Relaxed structures: Cmcm HfTe5(010) on Fm-3m PoO2(111)

1 cell of HfTe5(010) on 4 of PoO2(111), with [100] along [10-1]; the film is strained by −2.8% and −3.7% in the plane and +1.6% along its normal. The learned potential PET-MAD placed the film on the substrate, for up to three pairs of terminations. DFT then relaxed up to 6 Å on each side of the interface, with the rest of the substrate held and the rest of the film rigid, and the same atoms of each slab alone.

The strained slab of Cmcm HfTe5(010) alone (4 Hf and 20 Te atoms), relaxed in r2SCAN+rVV10:
24
Lattice="3.8459 0 0 0 13.3226 0 0 0 25.92" pbc="T T F"
Te 1.904 1.043 6.605
Te 1.905 11.605 6.603
Te 3.83 6.318 7.878
Hf 3.828 12.984 8.31
Te 1.906 3.851 8.62
Te 1.906 8.789 8.611
Te 3.829 2.126 9.873
Te 3.828 10.515 9.865
Hf 1.908 6.322 10.158
Te 1.906 12.979 10.585
Te 3.837 4.946 11.869
Te 3.828 7.706 11.862
Te 3.832 11.603 14.05
Te 3.835 1.039 14.053
Te 1.904 6.322 15.323
Hf 1.912 12.98 15.77
Te 3.83 3.858 16.016
Te 3.825 8.783 16.006
Te 1.901 2.132 17.308
Te 1.905 10.502 17.302
Hf 3.825 6.323 17.585
Te 3.832 12.979 18.041
Te 1.905 4.932 19.298
Te 1.899 7.701 19.304
